Relaxed structures from a DFT study of a free-standing 0.7 nm thick (001) film of Ni2Si (Pnma); 12 atomic layers, both faces Ni-terminated and cut 0.64 Å above the next Si layer

They can include metastable forms, forms that only their symmetry keeps from distorting, and reference structures, such as a clean host or a free molecule. Many lattices were held, and may come from another functional.

A bulk crystal (Ni2Si), relaxed in r2SCAN with the lattice free:
{"group": "Pnma", "cell": {"a": 4.935, "b": 3.699, "c": 7.009}, "sites": [["Ni", "4c", 0.0425, 0.25, 0.206], ["Ni", "4c", 0.1707, 0.25, 0.56], ["Si", "4c", 0.21, 0.25, 0.8857]]}

A bulk crystal (Ni2Si), relaxed in PBEsol with the lattice free:
{"group": "Pnma", "cell": {"a": 4.912, "b": 3.702, "c": 7.009}, "sites": [["Ni", "4c", 0.0428, 0.25, 0.2078], ["Ni", "4c", 0.1719, 0.25, 0.56], ["Si", "4c", 0.2082, 0.25, 0.8864]]}

A bulk crystal (Ni2Si), relaxed in RPBE with the lattice free:
{"group": "Pnma", "cell": {"a": 5.069, "b": 3.755, "c": 7.121}, "sites": [["Ni", "4c", 0.0406, 0.75, 0.2032], ["Ni", "4c", 0.1691, 0.75, 0.5603], ["Si", "4c", 0.2141, 0.75, 0.8851]]}

A film (8 Ni and 4 Si atoms), relaxed in PBEsol:
12
Lattice="3.6987 0 0 0 4.9354 0 0 0 21.4" pbc="T T F"
Ni 2.774 2.224 7.694
Si 0.925 3.434 8.127
Ni 0.925 0.8 8.51
Ni 2.774 4.154 9.324
Si 2.774 1.446 9.78
Ni 0.925 2.748 10.434
Ni 0.925 0.281 10.966
Si 2.774 3.914 11.62
Ni 2.774 1.686 12.076
Ni 0.925 3.268 12.89
Si 0.925 0.966 13.273
Ni 2.774 4.691 13.706

A film (8 Ni and 4 Si atoms), relaxed in r2SCAN:
12
Lattice="3.6987 0 0 0 4.9354 0 0 0 21.4" pbc="T T F"
Ni 2.774 2.232 7.694
Si 0.925 3.446 8.117
Ni 0.925 0.801 8.515
Ni 2.774 4.15 9.326
Si 2.774 1.438 9.779
Ni 0.925 2.739 10.424
Ni 0.925 0.271 10.976
Si 2.774 3.906 11.621
Ni 2.774 1.682 12.074
Ni 0.925 3.269 12.885
Si 0.925 0.979 13.283
Ni 2.774 4.7 13.706
